Relaxed structures: P63/mmc BaNiO3(10-10) on R-3m Ba3P2O8(0001)

2 cells of BaNiO3(10-10) on 2 of Ba3P2O8(0001), with [1-210] along [1-210]; the film is strained by +1.4% and −0.7% in the plane and +0.2% along its normal. The learned potential PET-MAD placed the film on the substrate, for up to three pairs of terminations. DFT then relaxed up to 6 Å on each side of the interface, with the rest of the substrate held and the rest of the film rigid, and the same atoms of each slab alone.

The interface (38 Ba, 20 Ni, 108 O and 12 P atoms), relaxed in r2SCAN+rVV10:
178
Lattice="5.575 0 0 0 9.6562 0 0 0 57.6" pbc="T T F"
Ba 2.788 4.827 7.026
Ba 0.001 9.655 7.026
O 2.78 0.162 7.453
O 1.535 2.342 7.46
O 4.044 2.331 7.461
O 5.567 4.99 7.453
O 1.256 7.159 7.461
O 4.322 7.17 7.46
P 2.786 1.609 7.996
P 5.573 6.437 7.996
O 2.785 1.602 9.539
Ba 0.001 3.222 9.497
O 5.572 6.43 9.539
Ba 2.788 8.05 9.497
O 2.788 4.827 9.551
O 0.001 9.655 9.551
P 0 0 11.091
P 2.788 4.828 11.091
O 0 1.455 11.613
O 1.528 4.101 11.613
O 4.047 4.101 11.613
O 2.787 6.283 11.613
O 1.26 8.929 11.613
O 4.315 8.929 11.613
Ba 2.787 1.609 12.153
Ba 0 6.438 12.153
Ba 0 3.219 13.879
Ba 2.787 8.047 13.879
O 1.26 0.727 14.419
O 4.315 0.727 14.419
O 2.787 3.373 14.419
O 1.528 5.556 14.419
O 4.047 5.556 14.419
O 0 8.201 14.419
P 0 0 14.949
P 2.787 4.828 14.949
O 0 0 16.483
Ba 2.787 1.609 16.499
O 0 3.219 16.516
O 2.787 4.828 16.483
Ba 0 6.438 16.499
O 2.787 8.047 16.516
P 0 3.219 18.05
P 2.787 8.047 18.05
O 1.26 2.491 18.58
O 4.315 2.491 18.58
O 0 4.673 18.58
O 1.528 7.319 18.58
O 4.047 7.319 18.58
O 2.787 9.502 18.58
Ba 0 0 19.12
Ba 2.787 4.828 19.12
Ba 2.787 1.609 20.846
Ba 0 6.438 20.846
O 0 1.767 21.404
O 1.264 3.957 21.373
O 4.311 3.957 21.373
O 2.787 6.588 21.386
O 1.527 8.77 21.407
O 4.048 8.77 21.408
P 0 3.232 21.897
P 2.787 8.04 21.943
O 0 3.277 23.436
O 2.787 1.46 23.462
Ba 2.788 4.876 23.496
O 5.574 6.626 23.497
O 2.787 8.003 23.479
Ba 0.001 9.614 23.5
P 2.788 1.576 24.999
P 0 6.501 25.018
O 2.788 3.051 25.429
O 1.235 5.73 25.538
O 4.34 5.73 25.539
O 1.514 0.887 25.57
O 4.061 0.887 25.57
O 0 7.889 25.73
Ba 0.001 3.236 25.942
Ba 2.787 8 26.235
Ba -0.001 0.435 27.992
O 2.787 0.684 28.172
O 2.787 5.658 28.201
Ba 5.574 5.83 28.2
O 1.533 3.189 28.819
O 4.041 3.189 28.819
O 1.536 7.998 28.891
O 4.038 7.998 28.891
Ni 2.787 1.973 29.511
Ni 2.787 4.378 29.539
Ni 2.787 6.8 29.633
Ni 2.787 9.211 29.611
O 1.546 0.767 30.277
O 4.028 0.767 30.277
O 1.559 5.587 30.332
O 4.015 5.587 30.332
O 2.787 3.159 30.958
O 2.787 8.017 31.076
Ba 5.574 3.145 31.167
Ba 5.574 8.057 31.304
Ba 2.787 0.814 32.825
Ba 2.787 5.589 32.835
O 5.573 0.805 33.029
O 5.573 5.633 33.029
O 1.237 3.226 33.745
O 4.336 3.213 33.743
O 4.336 8.041 33.743
O 1.237 8.054 33.745
Ni 0 2.013 34.467
Ni 0 4.427 34.466
Ni 0 6.841 34.467
Ni 0 9.256 34.466
O 1.239 0.814 35.187
O 4.337 0.8 35.188
O 1.239 5.642 35.187
O 4.337 5.628 35.188
O 0 3.222 35.903
O 0 8.05 35.903
Ba 2.788 3.219 36.091
Ba 2.788 8.047 36.091
Ba 0.001 0.807 37.715
Ba 0.001 5.635 37.715
O 2.786 0.805 37.902
O 2.786 5.633 37.902
O 1.549 3.213 38.616
O 4.024 3.226 38.618
O 1.549 8.041 38.616
O 4.024 8.054 38.618
Ni 2.788 2.013 39.34
Ni 2.788 4.427 39.339
Ni 2.788 6.841 39.34
Ni 2.788 9.256 39.339
O 1.55 0.8 40.061
O 4.026 0.814 40.06
O 1.55 5.628 40.061
O 4.026 5.642 40.06
O 2.788 3.222 40.776
O 2.788 8.05 40.776
Ba 0.001 3.219 40.964
Ba 0.001 8.047 40.964
Ba 2.788 0.807 42.588
Ba 2.788 5.635 42.588
O 5.573 0.805 42.775
O 5.573 5.633 42.775
O 1.237 3.226 43.491
O 4.336 3.213 43.488
O 4.336 8.041 43.488
O 1.237 8.054 43.491
Ni 0 2.013 44.212
Ni 0 4.427 44.212
Ni 0 6.841 44.212
Ni 0 9.256 44.212
O 1.239 0.814 44.933
O 4.337 0.8 44.934
O 1.239 5.642 44.933
O 4.337 5.628 44.934
O 0 3.222 45.649
O 0 8.05 45.649
Ba 2.788 3.219 45.837
Ba 2.788 8.047 45.837
Ba 0.001 0.802 47.436
Ba 0.001 5.63 47.436
O 2.79 0.802 47.683
O 2.79 5.63 47.683
O 1.538 3.215 48.409
O 4.04 3.216 48.412
O 1.538 8.043 48.409
O 4.04 8.044 48.412
Ni 2.789 2.003 49.142
Ni 2.789 4.43 49.142
Ni 2.789 6.831 49.142
Ni 2.789 9.258 49.142
O 1.524 0.802 49.821
O 4.055 0.803 49.819
O 1.524 5.631 49.821
O 4.055 5.632 49.819
Ba 0.004 3.214 50.548
O 2.789 3.217 50.548
Ba 0.004 8.042 50.548
O 2.789 8.045 50.548

The strained slab of P63/mmc BaNiO3(10-10) alone (20 Ba, 20 Ni and 60 O atoms), relaxed in r2SCAN+rVV10:
100
Lattice="5.575 0 0 0 9.6562 0 0 0 35.84" pbc="T T F"
O 2.786 0.652 6.737
Ba 5.574 0.744 6.739
O 2.786 5.481 6.737
Ba 0 5.57 6.738
O 1.528 3.063 7.451
O 4.043 3.063 7.451
O 1.529 7.891 7.451
O 4.044 7.891 7.451
Ni 2.786 1.865 8.14
Ni 2.786 4.265 8.136
Ni 2.786 6.693 8.14
Ni 2.786 9.094 8.136
O 1.541 0.649 8.865
O 4.032 0.649 8.865
O 1.54 5.477 8.866
O 4.032 5.477 8.865
O 2.786 3.064 9.59
O 2.786 7.892 9.591
Ba 5.574 3.173 9.83
Ba 0 7.996 9.829
Ba 2.786 0.769 11.403
Ba 2.786 5.6 11.404
O 5.572 0.815 11.616
O 5.572 5.643 11.616
O 1.236 3.236 12.332
O 4.336 3.223 12.33
O 1.236 8.064 12.332
O 4.336 8.051 12.33
Ni 0 2.023 13.054
Ni 5.574 4.437 13.053
Ni 0 6.851 13.054
Ni 5.574 9.266 13.053
O 1.238 0.824 13.774
O 4.337 0.81 13.776
O 4.337 5.638 13.776
O 1.238 5.652 13.774
O 0 3.232 14.49
O 0 8.06 14.49
Ba 2.787 3.229 14.678
Ba 2.787 8.057 14.678
Ba 0 0.817 16.302
Ba 0 5.645 16.302
O 2.785 0.815 16.489
O 2.785 5.643 16.489
O 1.548 3.223 17.203
O 4.024 3.236 17.205
O 1.548 8.051 17.203
O 4.024 8.064 17.205
Ni 2.787 2.023 17.927
Ni 2.787 4.437 17.926
Ni 2.787 6.851 17.927
Ni 2.787 9.266 17.926
O 1.549 0.81 18.648
O 4.025 0.824 18.647
O 1.549 5.638 18.648
O 4.025 5.652 18.647
O 2.787 3.232 19.363
O 2.787 8.06 19.363
Ba 0 3.229 19.551
Ba 0 8.057 19.551
Ba 2.787 0.817 21.175
Ba 2.787 5.645 21.175
O 5.572 0.815 21.362
O 5.572 5.643 21.362
O 1.236 3.236 22.078
O 4.336 3.223 22.076
O 1.236 8.064 22.078
O 4.336 8.051 22.076
Ni 0 2.023 22.8
Ni 5.574 4.437 22.799
Ni 0 6.851 22.8
Ni 5.574 9.266 22.799
O 1.238 0.824 23.52
O 4.337 0.81 23.521
O 4.337 5.638 23.521
O 1.238 5.652 23.52
O 0 3.232 24.236
O 0 8.06 24.236
Ba 2.787 3.229 24.424
Ba 2.787 8.057 24.424
Ba 0.001 0.812 26.024
Ba 0.001 5.64 26.024
O 2.789 0.812 26.27
O 2.789 5.64 26.27
O 1.537 3.225 26.996
O 4.039 3.226 26.999
O 1.537 8.053 26.996
O 4.039 8.054 26.999
Ni 2.788 2.013 27.73
Ni 2.789 4.44 27.729
Ni 2.788 6.841 27.73
Ni 2.789 9.269 27.729
O 1.523 0.812 28.408
O 4.054 0.813 28.407
O 1.523 5.641 28.408
O 4.054 5.641 28.407
Ba 0.003 3.224 29.135
O 2.788 3.227 29.136
Ba 0.003 8.052 29.135
O 2.788 8.055 29.136
